Relaxed crystal structures

Li2MgSnS4 (Pmn21), relaxed in r2SCAN:
{"group": "Pmn2_1", "cell": {"a": 7.895, "b": 6.985, "c": 6.452}, "sites": [["Li", "4b", 0.2484, 0.1672, 0], ["Mg", "2a", 0, 0.3417, 0.501], ["Sn", "2a", 0, 0.6661, 0.9969], ["S", "2a", 0, 0.3418, 0.1192], ["S", "2a", 0, 0.6726, 0.6242], ["S", "4b", 0.2465, 0.8334, 0.1202]]}
